Relaxed structures from a DFT study of one Li atom on free-standing monolayer 1H-MoS2 with a vacancy of one Mo and three of its S neighbours (cut from the upper face)

They can include metastable forms and reference structures, such as a clean host or a free molecule. Learned potentials proposed many of the starting structures, and made any amorphous part.

A slab (LiMo26S51, net moment 1 μB), relaxed in r2SCAN+rVV10:
78
Lattice="14.2758 8.2421 0 -14.2758 8.2421 0 0 0 17" pbc="T T F"
S -3.158 1.835 6.87
S -1.588 4.601 6.911
S 9.459 7.314 6.86
S -6.363 12.799 6.948
S -3.162 12.771 6.907
S 1.636 4.546 6.974
S -7.941 4.599 7.03
S -4.761 4.573 7
S 4.762 4.58 6.993
S -9.562 7.333 7.022
S -6.346 7.314 7.006
S -3.172 7.333 6.982
S 0.018 7.328 6.978
S 3.186 7.333 6.991
S 6.335 7.336 6.97
S -11.083 10.038 6.982
S -7.927 10.065 6.992
S -4.753 10.055 6.98
S -1.566 10.073 6.976
S 1.603 10.083 6.989
S 4.778 10.09 7.001
S 7.948 10.104 6.988
S 0.072 12.856 6.957
S 3.18 12.861 7.001
S -1.479 15.56 7.045
S 0.073 1.478 7.532
Mo 11.077 8.177 8.326
Mo -1.553 2.778 8.392
Mo -1.641 13.735 8.416
Mo -4.699 2.721 8.522
Mo 1.659 2.771 8.539
Mo -3.156 5.495 8.531
Mo 0.017 5.469 8.511
Mo 6.358 5.502 8.524
Mo -1.577 8.242 8.532
Mo 1.6 8.247 8.542
Mo 7.946 8.241 8.506
Mo 4.772 8.25 8.548
Mo -6.332 10.987 8.531
Mo -3.164 10.988 8.525
Mo 0.005 11.005 8.528
Mo 3.184 11 8.549
Mo -4.747 13.734 8.46
Mo -9.542 5.518 8.582
Mo -6.334 5.491 8.571
Mo 3.187 5.507 8.557
Mo -7.927 8.242 8.556
Mo -4.751 8.238 8.55
Mo -11.099 8.302 8.59
Mo -9.499 10.996 8.555
Mo 6.363 10.996 8.565
Mo 1.599 13.723 8.574
S 1.242 15.752 9.574
S -1.551 4.513 10.042
S 9.602 7.312 9.999
S 11.328 9.907 10.004
S -3.173 12.882 10.042
S 3.159 1.87 10.14
S -4.713 4.545 10.094
S -7.93 4.586 10.126
S 1.574 4.577 10.102
S 4.788 4.595 10.101
S -6.334 7.329 10.118
S -3.154 7.318 10.096
S 0.007 7.305 10.076
S 3.184 7.339 10.107
S 6.381 7.332 10.085
S -9.549 7.382 10.128
Li 13.369 8.388 10.128
S -7.906 10.085 10.101
S -4.741 10.085 10.094
S -1.574 10.082 10.085
S 1.582 10.087 10.093
S 4.772 10.077 10.112
S 7.99 10.057 10.084
S -6.309 12.839 10.057
S 3.125 12.826 10.129
S -0.089 12.902 10.06

A slab (LiMo26S51, net moment 1 μB), relaxed in r2SCAN+rVV10:
78
Lattice="14.2758 8.2421 0 -14.2758 8.2421 0 0 0 17" pbc="T T F"
S -3.187 1.842 6.221
S 9.489 7.347 6.249
S -4.776 4.579 6.342
S -1.601 4.579 6.265
S 1.632 4.558 6.31
S 4.758 4.583 6.343
S 7.919 4.574 6.31
S -6.363 7.322 6.349
S -3.182 7.326 6.329
S 0.008 7.32 6.329
S 3.179 7.337 6.343
S 6.334 7.341 6.329
S -11.092 10.028 6.331
S -7.936 10.073 6.339
S -4.764 10.058 6.33
S -1.579 10.067 6.334
S 1.588 10.078 6.347
S 7.921 10.099 6.341
S -3.166 12.778 6.271
S 0.059 12.842 6.324
S -7.954 4.601 6.373
S -9.578 7.329 6.366
S 4.755 10.094 6.357
S 3.168 12.87 6.355
S -1.384 15.604 6.589
S 0.087 1.519 6.818
Mo -1.59 2.741 7.741
Mo 11.101 8.235 7.721
Mo 9.533 5.504 7.832
Mo -1.636 13.711 7.789
Mo -4.733 2.734 7.875
Mo 1.643 2.782 7.866
Mo 4.764 2.753 7.901
Mo -9.545 5.525 7.93
Mo -6.348 5.497 7.912
Mo -3.168 5.489 7.877
Mo 0.007 5.458 7.858
Mo 3.179 5.508 7.903
Mo 6.351 5.506 7.88
Mo -7.946 8.249 7.902
Mo -4.764 8.237 7.897
Mo -1.59 8.231 7.883
Mo 1.589 8.24 7.898
Mo 7.937 8.248 7.873
Mo -11.13 8.28 7.931
Mo 4.762 8.252 7.904
Mo -6.34 10.992 7.883
Mo -3.179 10.981 7.882
Mo -0.003 10.986 7.896
Mo 3.163 11.001 7.91
Mo 6.343 11.002 7.915
Mo 1.58 13.738 7.911
S 1.256 15.752 9.071
S -1.562 4.49 9.381
S -4.733 4.558 9.441
S 1.566 4.57 9.446
S 4.775 4.591 9.449
S 7.96 4.602 9.414
S -3.168 7.308 9.444
S -0.007 7.29 9.426
S 6.369 7.333 9.444
S 9.604 7.337 9.367
S 11.257 9.971 9.36
S -7.922 10.089 9.449
S -4.757 10.078 9.447
S -1.594 10.063 9.44
S 7.963 10.068 9.442
S -3.18 12.865 9.406
S -0.089 12.873 9.438
S 3.135 1.863 9.476
S -7.935 4.593 9.472
S -6.351 7.333 9.462
S 3.175 7.333 9.461
S -9.567 7.39 9.471
S 1.572 10.071 9.455
S 4.757 10.079 9.465
S 3.134 12.839 9.48
Li 1.511 14.12 10.779

A slab (LiMo26S51, net moment 1 μB), relaxed in r2SCAN+rVV10:
78
Lattice="14.2758 8.2421 0 -14.2758 8.2421 0 0 0 17" pbc="T T F"
S -1.621 4.629 6.492
S 1.628 4.627 6.505
S 9.502 7.33 6.516
S -0.001 7.365 6.548
S -11.112 9.985 6.549
S 11.113 10.064 6.475
S 0.051 1.767 6.598
S -4.778 4.564 6.596
S 4.762 4.568 6.576
S -9.556 7.3 6.596
S -6.359 7.309 6.605
S -3.197 7.327 6.582
S 3.192 7.34 6.58
S 6.341 7.329 6.584
S -7.945 10.061 6.59
S -4.771 10.061 6.591
S -1.595 10.075 6.589
S 1.593 10.081 6.586
S 4.768 10.088 6.603
S 7.936 10.083 6.601
S -6.344 12.811 6.578
S -3.131 12.796 6.561
S 0.038 12.826 6.566
S 6.322 12.825 6.628
S 3.144 12.861 6.613
S -1.257 15.682 7.094
Mo -1.522 2.782 7.939
Mo 1.536 2.808 7.985
Mo 11.103 8.209 7.996
Mo -4.71 2.721 8.125
Mo 4.729 2.738 8.124
Mo -3.177 5.487 8.128
Mo 0.001 5.508 8.062
Mo 3.181 5.5 8.126
Mo 6.346 5.492 8.133
Mo -7.948 8.233 8.149
Mo -1.594 8.237 8.128
Mo 1.59 8.242 8.129
Mo 7.941 8.234 8.134
Mo -6.354 10.982 8.142
Mo -0.002 10.98 8.145
Mo -4.73 13.742 8.108
Mo -1.576 13.672 8.112
Mo -6.349 5.483 8.169
Mo -11.109 8.218 8.166
Mo -4.77 8.235 8.154
Mo 4.766 8.247 8.15
Mo -3.185 10.979 8.151
Mo 3.17 10.993 8.151
Mo 6.352 10.988 8.169
Mo 1.532 13.725 8.172
Mo 4.722 13.749 8.177
S -13.083 7.564 9.096
S -2.945 1.737 9.589
S 3.016 1.856 9.645
S -1.532 4.521 9.619
S 1.534 4.566 9.64
S 9.599 7.334 9.644
S -4.733 4.543 9.696
S 4.755 4.565 9.684
S 7.951 4.591 9.675
S -6.356 7.322 9.716
S -3.17 7.31 9.694
S -0.004 7.306 9.66
S 3.171 7.321 9.692
S 6.36 7.321 9.697
S -9.564 7.364 9.724
S -7.963 10.078 9.691
S -4.773 10.07 9.708
S -1.591 10.058 9.696
S 1.583 10.061 9.695
S 4.758 10.074 9.716
S 7.98 10.057 9.696
S -3.172 12.844 9.69
S -0.045 12.835 9.722
S 3.095 12.834 9.717
S 6.33 12.821 9.726
Li 0.033 2.822 10.525

A slab (LiMo26S51, net moment 1 μB), relaxed in r2SCAN+rVV10:
78
Lattice="14.2758 8.2421 0 -14.2758 8.2421 0 0 0 17" pbc="T T F"
S -3.179 1.845 6.868
S -1.608 4.611 6.908
S 7.895 4.568 6.946
S 9.441 7.324 6.858
S -3.179 12.782 6.906
S -7.961 4.61 7.025
S -4.781 4.584 6.996
S 1.616 4.553 6.974
S 4.742 4.59 6.99
S -9.581 7.343 7.021
S -6.366 7.325 7.001
S -3.191 7.344 6.977
S -0.001 7.337 6.975
S 3.166 7.342 6.986
S 6.316 7.346 6.966
S -11.104 10.047 6.984
S -7.946 10.076 6.989
S -4.772 10.066 6.976
S -1.586 10.084 6.973
S 1.583 10.093 6.985
S 4.758 10.1 6.995
S 7.928 10.114 6.984
S 0.052 12.867 6.958
S 3.16 12.872 6.998
S -1.492 15.574 7.059
S 0.053 1.483 7.552
Mo 11.053 8.191 8.328
Mo -1.578 2.791 8.393
Mo -1.661 13.743 8.42
Mo -4.72 2.733 8.519
Mo 1.642 2.783 8.545
Mo -3.177 5.507 8.527
Mo -0.003 5.479 8.509
Mo 6.339 5.512 8.521
Mo 9.51 5.503 8.459
Mo -4.77 8.249 8.546
Mo -1.596 8.251 8.528
Mo 1.58 8.257 8.538
Mo 4.752 8.26 8.543
Mo 7.926 8.251 8.502
Mo -6.351 10.997 8.528
Mo -3.184 10.998 8.523
Mo -0.014 11.014 8.526
Mo 3.166 11.01 8.545
Mo 4.758 2.764 8.553
Mo -9.561 5.528 8.578
Mo -6.353 5.502 8.567
Mo 3.168 5.517 8.554
Mo -11.114 8.311 8.592
Mo -7.945 8.253 8.553
Mo 6.344 11.006 8.56
Mo 1.581 13.73 8.574
S 1.242 15.751 9.598
S -1.573 4.527 10.041
S 9.579 7.323 9.999
Li 13.396 8.466 10.024
S 11.303 9.921 10.006
S -3.194 12.889 10.042
S 3.144 1.881 10.142
S -7.949 4.595 10.122
S -4.733 4.557 10.09
S 1.555 4.591 10.102
S 4.769 4.606 10.098
S 7.947 4.607 10.054
S -6.352 7.339 10.114
S -3.174 7.329 10.093
S -0.012 7.315 10.072
S 6.36 7.342 10.081
S -9.563 7.391 10.127
S 3.166 7.35 10.103
S -7.924 10.095 10.098
S -4.761 10.094 10.091
S -1.593 10.091 10.082
S 1.563 10.096 10.089
S 4.753 10.087 10.107
S 7.968 10.068 10.08
S 3.109 12.833 10.126
S -0.107 12.907 10.06

A slab (LiMo26S51, net moment 1 μB), relaxed in r2SCAN+rVV10:
78
Lattice="14.2758 8.2421 0 -14.2758 8.2421 0 0 0 17" pbc="T T F"
Li -11.731 6.784 6.44
S -3.203 1.848 7.293
S -1.617 4.594 7.33
S 9.492 7.344 7.332
S -4.78 4.579 7.419
S 1.618 4.581 7.358
S 4.75 4.562 7.407
S 7.926 4.577 7.392
S -9.555 7.296 7.432
S -6.352 7.318 7.425
S -3.182 7.335 7.401
S -0.002 7.335 7.389
S 3.178 7.334 7.405
S 6.333 7.33 7.4
S -11.127 9.972 7.41
S -7.939 10.072 7.408
S -4.762 10.066 7.408
S -1.579 10.089 7.41
S 1.581 10.082 7.408
S 4.762 10.085 7.424
S 7.92 10.091 7.419
S -3.15 12.796 7.367
S 0.069 12.886 7.411
S 3.175 12.872 7.432
S -7.943 4.585 7.452
S 0.06 1.607 7.731
S -1.338 15.64 7.778
Mo -1.601 2.752 8.801
Mo 11.092 8.254 8.805
Mo 1.596 2.802 8.895
Mo -3.171 5.495 8.95
Mo -0.002 5.473 8.917
Mo 9.538 5.508 8.921
Mo 7.931 8.24 8.95
Mo -1.617 13.698 8.91
Mo -4.737 2.734 8.953
Mo -9.527 5.5 9.014
Mo -6.347 5.493 8.992
Mo 3.168 5.5 8.96
Mo 6.341 5.495 8.95
Mo -11.132 8.199 9.027
Mo -7.937 8.249 8.969
Mo -4.761 8.241 8.971
Mo -1.589 8.244 8.951
Mo 1.584 8.243 8.955
Mo 4.758 8.245 8.969
Mo -9.531 10.972 8.963
Mo -6.347 10.99 8.957
Mo -3.18 10.99 8.965
Mo 0.007 11.007 8.967
Mo 3.162 10.992 8.968
Mo 6.344 10.992 8.991
Mo 1.594 13.78 9.024
S -12.989 7.502 10.182
S -3.016 1.744 10.44
S -1.561 4.499 10.447
S 9.598 7.346 10.45
S 3.079 1.859 10.521
S -4.732 4.56 10.52
S 1.547 4.568 10.5
S 4.756 4.571 10.509
S 7.95 4.599 10.491
S -6.348 7.336 10.535
S -3.163 7.317 10.516
S -0.007 7.299 10.49
S 3.165 7.325 10.52
S 6.356 7.322 10.515
S -7.939 10.083 10.518
S -4.763 10.079 10.523
S -1.582 10.076 10.512
S 1.576 10.073 10.517
S 4.746 10.072 10.534
S 7.959 10.059 10.519
S 3.122 12.822 10.547
S -3.182 12.858 10.506
S -0.065 12.879 10.532
S -7.928 4.576 10.56
S -9.539 7.365 10.55

A slab (LiMo26S51, net moment 1 μB), relaxed in r2SCAN+rVV10:
78
Lattice="14.2758 8.2421 0 -14.2758 8.2421 0 0 0 17" pbc="T T F"
Li -1.351 0.903 6.254
S -3.189 1.844 7.47
S -1.603 4.62 7.529
S 9.455 7.316 7.492
S -3.168 12.752 7.531
S -7.96 4.602 7.642
S -4.781 4.595 7.609
S 1.634 4.567 7.587
S 4.761 4.582 7.617
S -9.575 7.335 7.635
S -6.362 7.323 7.625
S -3.185 7.336 7.607
S 0.009 7.329 7.604
S 3.183 7.333 7.617
S 6.331 7.336 7.599
S -11.082 10.042 7.588
S -7.931 10.068 7.615
S -4.765 10.053 7.607
S -1.579 10.061 7.6
S 1.598 10.068 7.608
S 4.762 10.086 7.62
S 7.918 10.099 7.6
S -6.364 12.802 7.579
S 0.055 12.818 7.556
S 3.162 12.856 7.613
S -1.51 15.511 7.62
S 0.074 1.558 8.057
Mo 11.078 8.178 8.944
Mo -1.566 2.8 9.006
Mo -1.622 13.696 9.03
Mo -4.732 2.738 9.122
Mo 1.659 2.784 9.136
Mo 0.007 5.472 9.133
Mo 7.944 8.244 9.131
Mo 0.003 10.99 9.145
Mo -4.743 13.736 9.086
Mo 4.768 2.752 9.171
Mo -9.563 5.52 9.191
Mo -6.354 5.497 9.184
Mo -3.171 5.497 9.152
Mo 3.181 5.507 9.179
Mo 6.354 5.502 9.153
Mo -7.943 8.244 9.176
Mo -4.766 8.238 9.176
Mo -1.588 8.236 9.159
Mo 1.593 8.242 9.168
Mo -11.131 8.295 9.189
Mo 4.766 8.252 9.174
Mo -6.34 10.987 9.159
Mo -3.175 10.981 9.151
Mo 3.171 10.997 9.166
Mo 6.345 10.998 9.178
Mo 1.563 13.731 9.163
S 1.132 15.797 10.012
S 9.617 7.322 10.625
S 11.27 9.945 10.572
S 3.136 1.857 10.746
S -4.736 4.546 10.706
S -1.562 4.512 10.667
S -7.952 4.59 10.738
S 1.565 4.571 10.719
S 4.779 4.588 10.725
S 7.967 4.6 10.685
S -6.355 7.327 10.74
S -3.169 7.315 10.722
S -0.001 7.301 10.703
S 3.179 7.336 10.734
S 6.378 7.335 10.712
S -9.584 7.382 10.736
S -7.921 10.082 10.724
S -4.752 10.082 10.723
S -1.579 10.076 10.709
S 1.577 10.082 10.715
S 4.76 10.084 10.734
S 7.977 10.069 10.698
S 3.092 12.843 10.731
S -3.163 12.875 10.661
S -0.082 12.887 10.676

A slab (LiMo26S51, net moment 1 μB), relaxed in r2SCAN+rVV10:
78
Lattice="14.2758 8.2421 0 -14.2758 8.2421 0 0 0 17" pbc="T T F"
S -3.201 1.848 6.852
S -1.607 4.614 6.886
S 1.631 4.569 6.947
S 9.474 7.327 6.883
S -3.145 12.785 6.942
S -7.964 4.598 7.033
S -4.785 4.575 6.991
S 4.756 4.575 6.987
S -9.577 7.315 7.028
S -6.365 7.316 7.003
S -3.189 7.337 6.972
S 0.004 7.337 6.966
S 3.178 7.338 6.985
S 6.327 7.336 6.971
S -11.098 10.001 7
S -7.941 10.068 6.993
S -4.766 10.062 6.984
S -1.583 10.077 6.986
S 1.586 10.086 6.993
S 4.757 10.096 7.003
S 7.921 10.1 6.991
S -6.354 12.811 6.964
S 0.067 12.855 7
S 3.153 12.878 7.027
S 0.081 1.598 7.336
S -1.355 15.61 7.312
Mo -1.602 2.783 8.364
Mo 11.063 8.236 8.361
Mo -4.724 2.727 8.52
Mo 1.619 2.801 8.504
Mo -3.173 5.495 8.516
Mo 0.003 5.472 8.491
Mo 3.174 5.506 8.545
Mo 6.346 5.503 8.526
Mo -4.766 8.237 8.547
Mo -1.592 8.237 8.527
Mo 1.587 8.243 8.537
Mo 7.93 8.242 8.514
Mo 4.759 8.251 8.546
Mo -6.345 10.988 8.536
Mo -3.181 10.982 8.543
Mo -4.739 13.744 8.487
Mo -1.622 13.685 8.497
Mo 4.758 2.752 8.551
Mo -9.552 5.515 8.598
Mo -6.351 5.492 8.568
Mo -7.943 8.242 8.558
Mo -11.099 8.255 8.615
Mo -0.005 10.989 8.551
Mo 3.167 11 8.558
Mo 6.344 10.996 8.568
Mo 1.581 13.728 8.615
Li 13.751 8.526 9.396
S -12.866 7.429 9.894
S -1.563 4.511 10.017
S 9.586 7.338 10.014
S 11.313 9.95 10.011
S 3.119 1.877 10.119
S -7.936 4.582 10.134
S -4.728 4.551 10.088
S 1.553 4.581 10.087
S 4.769 4.592 10.096
S 7.954 4.601 10.064
S -6.346 7.328 10.115
S -3.169 7.31 10.089
S -0.007 7.296 10.066
S 3.17 7.332 10.101
S 6.361 7.332 10.088
S -9.535 7.377 10.148
S -7.929 10.087 10.102
S -4.764 10.073 10.1
S -1.592 10.06 10.095
S 1.574 10.067 10.102
S 4.756 10.074 10.115
S 7.97 10.06 10.087
S -0.071 12.85 10.115
S 3.121 12.812 10.148
S -3.191 12.851 10.083

A slab (LiMo26S51, net moment 1 μB), relaxed in r2SCAN+rVV10:
78
Lattice="14.2758 8.2421 0 -14.2758 8.2421 0 0 0 17" pbc="T T F"
Li 0.771 15.891 6.676
S -3.213 1.859 7.035
S -1.61 4.594 7.085
S 1.632 4.559 7.137
S 7.917 4.574 7.139
S 9.47 7.35 7.073
S -3.177 12.77 7.091
S 0.093 12.89 7.145
S -7.949 4.596 7.213
S -4.782 4.589 7.173
S 4.756 4.575 7.172
S -9.569 7.31 7.203
S -6.362 7.321 7.184
S -3.183 7.336 7.156
S 0.008 7.325 7.151
S 3.182 7.336 7.17
S 6.332 7.339 7.16
S -11.103 10.006 7.156
S -7.937 10.068 7.17
S -4.766 10.059 7.159
S -1.57 10.083 7.155
S 1.601 10.084 7.167
S 4.764 10.091 7.188
S 7.917 10.102 7.172
S 3.184 12.869 7.198
S -1.498 15.558 7.271
S 0.07 1.558 7.596
Mo 11.085 8.254 8.532
Mo -1.613 2.751 8.556
Mo -1.64 13.695 8.607
Mo -4.736 2.741 8.701
Mo 1.646 2.779 8.692
Mo -3.168 5.497 8.704
Mo 0.004 5.46 8.681
Mo 3.176 5.505 8.73
Mo 6.349 5.503 8.709
Mo 9.534 5.507 8.656
Mo -7.942 8.247 8.735
Mo -4.762 8.24 8.727
Mo -1.585 8.242 8.704
Mo 1.589 8.245 8.718
Mo 4.763 8.25 8.734
Mo 7.936 8.247 8.703
Mo -9.518 10.985 8.728
Mo -6.342 10.992 8.712
Mo -3.176 10.989 8.705
Mo 0.013 11.011 8.706
Mo 3.173 10.998 8.738
Mo -9.537 5.509 8.774
Mo -6.347 5.498 8.75
Mo -11.129 8.26 8.766
Mo 6.347 10.998 8.753
Mo 1.626 13.763 8.783
S 1.21 15.76 9.801
S -1.566 4.493 10.204
S 7.961 4.604 10.242
S -0.006 7.296 10.246
S 9.61 7.341 10.188
S 11.252 9.97 10.18
S -3.175 12.868 10.233
S -0.085 12.896 10.247
S 3.124 1.859 10.31
S -7.928 4.585 10.318
S -4.729 4.562 10.274
S 1.561 4.569 10.269
S 4.771 4.584 10.275
S -6.347 7.336 10.297
S -3.16 7.32 10.27
S 3.17 7.333 10.286
S 6.367 7.329 10.275
S -9.561 7.38 10.308
S -7.925 10.088 10.278
S -4.753 10.084 10.274
S -1.574 10.083 10.256
S 1.57 10.081 10.275
S 4.759 10.074 10.301
S 7.968 10.066 10.275
S 3.136 12.825 10.324

A slab (LiMo26S51, net moment 1 μB), relaxed in r2SCAN+rVV10:
78
Lattice="14.2758 8.2421 0 -14.2758 8.2421 0 0 0 17" pbc="T T F"
S -3.127 1.859 6.69
S -4.774 4.584 6.724
S -1.563 4.569 6.73
S 4.726 4.562 6.726
S 7.925 4.585 6.681
S -6.37 7.329 6.725
S -3.172 7.333 6.714
S 3.158 7.32 6.729
S 6.345 7.336 6.702
S 9.559 7.38 6.692
S -7.97 10.066 6.725
S -4.761 10.074 6.699
S -1.572 10.081 6.725
S 1.572 10.083 6.744
S 4.751 10.084 6.726
S 7.922 10.088 6.721
S -3.138 12.825 6.676
S 1.563 4.493 6.795
S -7.963 4.604 6.757
S -9.612 7.341 6.812
S 0.004 7.296 6.753
S -11.255 9.969 6.821
S 0.083 12.896 6.754
S 3.173 12.868 6.768
S -1.212 15.761 7.201
Mo 6.345 5.498 8.249
Mo 9.534 5.509 8.226
Mo 11.127 8.26 8.234
Mo -6.35 10.998 8.247
Mo -1.629 13.762 8.217
Mo 4.734 2.741 8.298
Mo -1.649 2.779 8.308
Mo -9.537 5.506 8.344
Mo -6.351 5.503 8.29
Mo -3.178 5.505 8.269
Mo -0.007 5.46 8.319
Mo 3.166 5.497 8.295
Mo -7.938 8.247 8.297
Mo -4.765 8.25 8.266
Mo -1.591 8.245 8.282
Mo 1.583 8.242 8.296
Mo 4.76 8.24 8.272
Mo 7.939 8.247 8.264
Mo -3.175 10.998 8.262
Mo -0.015 11.011 8.294
Mo 3.174 10.989 8.295
Mo 6.339 10.992 8.288
Mo 9.515 10.985 8.271
Mo 1.61 2.752 8.444
Mo 1.638 13.695 8.394
Mo -11.088 8.254 8.469
S -0.072 1.557 9.402
S 1.498 15.557 9.733
S -4.759 4.576 9.828
S 4.779 4.589 9.827
S 7.946 4.596 9.787
S -6.335 7.339 9.84
S -3.184 7.335 9.829
S -0.01 7.325 9.848
S 3.18 7.336 9.844
S 6.359 7.321 9.816
S 9.566 7.31 9.797
S 11.1 10.007 9.843
S -7.92 10.102 9.827
S -4.766 10.091 9.812
S -1.603 10.084 9.833
S 1.568 10.083 9.845
S 4.764 10.058 9.84
S 7.934 10.068 9.83
S -3.187 12.868 9.803
S -7.919 4.574 9.861
S -1.634 4.558 9.862
S 1.608 4.594 9.914
S -9.472 7.35 9.927
S 3.175 12.77 9.909
S -0.096 12.89 9.855
S 3.21 1.859 9.965
Li -0.77 15.888 10.324

A slab (LiMo26S51, net moment 1 μB), relaxed in r2SCAN+rVV10:
78
Lattice="14.2758 8.2421 0 -14.2758 8.2421 0 0 0 17" pbc="T T F"
S -3.062 1.873 6.94
S 4.719 4.542 6.92
S -4.757 4.568 6.917
S -6.358 7.318 6.907
S -3.17 7.31 6.909
S 0 7.29 6.945
S 3.162 7.297 6.919
S 6.343 7.317 6.893
S 9.544 7.368 6.874
S -1.587 10.049 6.901
S 1.588 10.043 6.902
S -7.978 10.055 6.909
S -4.76 10.066 6.885
S 4.766 10.06 6.897
S 7.945 10.075 6.911
S -6.337 12.821 6.878
S -3.11 12.82 6.872
S 0.041 12.814 6.859
S 3.182 12.834 6.898
S 6.325 12.829 6.928
Li 0.632 0.621 6.985
S 2.926 1.727 6.993
S 1.536 4.518 7
S -1.534 4.555 6.957
S -9.585 7.333 6.959
S 13.004 7.525 7.403
Mo 6.344 5.48 8.44
Mo 11.084 8.243 8.427
Mo -6.35 10.986 8.433
Mo -3.172 10.988 8.446
Mo -0.001 10.974 8.447
Mo 3.178 10.975 8.446
Mo -1.539 13.704 8.408
Mo -4.724 13.75 8.422
Mo -4.747 2.74 8.474
Mo -6.348 5.491 8.472
Mo -3.176 5.492 8.476
Mo -0.006 5.488 8.54
Mo 3.166 5.486 8.497
Mo -7.935 8.232 8.472
Mo -4.763 8.241 8.454
Mo -1.593 8.235 8.472
Mo 1.588 8.231 8.479
Mo 4.761 8.231 8.457
Mo 7.936 8.23 8.456
Mo -9.565 10.955 8.481
Mo 6.344 10.98 8.462
Mo 1.574 13.664 8.457
Mo 4.73 13.74 8.491
Mo -1.561 2.8 8.579
Mo -11.085 8.207 8.607
Mo 1.553 2.806 8.671
S 1.247 15.688 9.455
S -0.059 1.736 9.937
S -4.766 4.566 10.027
S 4.779 4.554 10.016
S -6.337 7.326 10.022
S -3.188 7.333 10.023
S 3.187 7.333 10.034
S 6.352 7.306 10.005
S 9.551 7.304 10.002
S 11.1 9.999 10.042
S -7.931 10.083 10.004
S -4.765 10.084 9.998
S -1.593 10.078 10.01
S 1.587 10.074 10.01
S 4.759 10.063 10.013
S 7.933 10.059 10.015
S -6.319 12.824 9.974
S -0.039 12.828 10.016
S 3.119 12.8 10.026
S 6.339 12.809 10.025
S -3.143 12.859 9.979
S -1.633 4.595 10.093
S 1.606 4.636 10.141
S -9.495 7.321 10.092
S -0.008 7.354 10.053
S -11.102 10.066 10.133

A slab (LiMo26S51, net moment 1 μB), relaxed in r2SCAN+rVV10:
78
Lattice="14.2758 8.2421 0 -14.2758 8.2421 0 0 0 17" pbc="T T F"
S -0.001 1.848 6.933
S -3.208 1.853 6.876
S 3.206 1.853 6.874
S -1.621 4.654 6.88
S 1.62 4.655 6.879
S -9.446 7.323 6.91
S 9.446 7.324 6.912
S -3.198 12.76 6.919
S -0.001 12.763 6.886
S 3.196 12.76 6.918
S -4.769 4.568 6.994
S 4.768 4.568 6.993
S -6.323 7.314 7.008
S -3.181 7.343 7.001
S 3.18 7.343 7.001
S 6.322 7.314 7.008
S -0.001 7.366 6.978
S -7.927 10.071 7.003
S -4.774 10.055 7.009
S -1.585 10.066 7.002
S 1.584 10.066 7.002
S 4.772 10.055 7.01
S 7.925 10.07 7.003
S -6.363 12.803 6.998
S 6.362 12.803 6.998
S -12.81 7.406 7.259
S 12.809 7.406 7.263
Mo -1.577 2.815 8.337
Mo 1.574 2.816 8.334
Mo -11.03 8.222 8.388
Mo 11.029 8.223 8.393
Mo -1.613 13.673 8.393
Mo 1.612 13.674 8.392
Mo -3.167 5.493 8.531
Mo -0.001 5.489 8.474
Mo 3.165 5.493 8.531
Mo -9.546 10.968 8.528
Mo -0.001 11.005 8.542
Mo 9.543 10.969 8.53
Mo -4.744 13.742 8.509
Mo 4.742 13.742 8.508
Mo -6.338 5.485 8.561
Mo 6.336 5.484 8.561
Mo -7.921 8.227 8.55
Mo -4.757 8.235 8.574
Mo -1.587 8.243 8.556
Mo 1.585 8.243 8.556
Mo 4.755 8.235 8.575
Mo 7.92 8.227 8.552
Mo -6.351 10.98 8.564
Mo -3.183 10.982 8.552
Mo 3.181 10.982 8.552
Mo 6.349 10.98 8.565
Li -0.003 0.286 8.854
S -2.971 1.748 9.99
S 2.965 1.746 9.987
S -1.537 4.509 10.021
S 1.536 4.508 10.019
S 0 12.994 10.029
S -4.731 4.548 10.098
S 4.729 4.547 10.097
S -9.576 7.327 10.057
S -6.35 7.314 10.124
S -3.16 7.304 10.116
S -0.001 7.288 10.084
S 3.158 7.304 10.116
S 6.347 7.314 10.125
S 9.574 7.327 10.059
S -7.967 10.062 10.104
S -4.759 10.075 10.126
S -1.581 10.087 10.106
S 1.579 10.087 10.106
S 4.756 10.075 10.126
S 7.964 10.062 10.105
S -6.322 12.83 10.096
S 6.32 12.831 10.096
S -3.135 12.868 10.054
S 3.133 12.868 10.053

A slab (LiMo26S51, net moment 1 μB), relaxed in r2SCAN+rVV10:
78
Lattice="14.2758 8.2421 0 -14.2758 8.2421 0 0 0 17" pbc="T T F"
S 3.175 1.839 6.502
S -3.213 1.855 6.517
S 1.61 4.639 6.543
S -12.66 7.309 6.512
S -9.414 7.311 6.518
S 3.236 12.739 6.518
S -3.211 12.771 6.545
S -0.006 12.814 6.503
S -7.879 4.549 6.601
S -4.756 4.581 6.632
S -1.623 4.622 6.554
S 4.749 4.572 6.635
S 7.903 4.57 6.629
S -6.318 7.33 6.635
S 3.171 7.347 6.641
S 6.321 7.314 6.641
S 9.462 7.337 6.554
S -3.174 7.353 6.641
S -0.006 7.356 6.629
S 4.769 10.049 6.635
S -7.939 10.084 6.625
S -4.777 10.065 6.641
S -1.585 10.085 6.636
S 1.573 10.076 6.626
S 7.93 10.07 6.632
S 0.003 1.635 6.941
S -1.411 15.665 6.948
Mo -11.074 8.152 7.937
Mo 1.677 13.755 7.938
Mo -1.62 2.788 8.028
Mo 1.572 2.819 8.018
Mo 11.052 8.252 8.029
Mo -1.653 13.713 8.021
Mo -9.495 5.482 8.099
Mo -0.006 5.484 8.141
Mo 9.524 5.506 8.142
Mo -4.742 2.738 8.171
Mo -6.335 5.492 8.185
Mo -3.169 5.51 8.183
Mo 3.159 5.504 8.182
Mo 6.328 5.485 8.195
Mo -7.926 8.242 8.168
Mo -4.758 8.247 8.207
Mo 4.755 8.239 8.207
Mo 7.92 8.231 8.183
Mo -1.587 8.261 8.196
Mo 1.58 8.256 8.194
Mo -9.562 10.959 8.155
Mo -6.36 10.988 8.194
Mo -3.188 10.997 8.183
Mo 0.004 11.043 8.157
Mo 3.175 10.985 8.168
Mo 6.352 10.982 8.185
S -9.589 7.305 9.65
S -11.305 9.912 9.599
S 0.04 13.075 9.601
S -3.03 1.75 9.661
S -1.562 4.52 9.685
S 1.547 4.526 9.692
S 4.721 4.539 9.732
S -7.945 4.587 9.714
S -4.742 4.566 9.735
S 7.946 4.593 9.729
S -6.358 7.325 9.747
S -0.005 7.306 9.729
S 9.581 7.335 9.685
S -7.977 10.068 9.729
S -1.571 10.126 9.733
S 1.569 10.116 9.73
S 4.753 10.086 9.747
S 7.951 10.066 9.735
S -3.145 12.881 9.693
S 3.155 12.894 9.65
S -3.163 7.33 9.757
S 3.158 7.323 9.756
S 6.347 7.316 9.757
S -4.764 10.088 9.756
Li -11.849 6.842 10.498
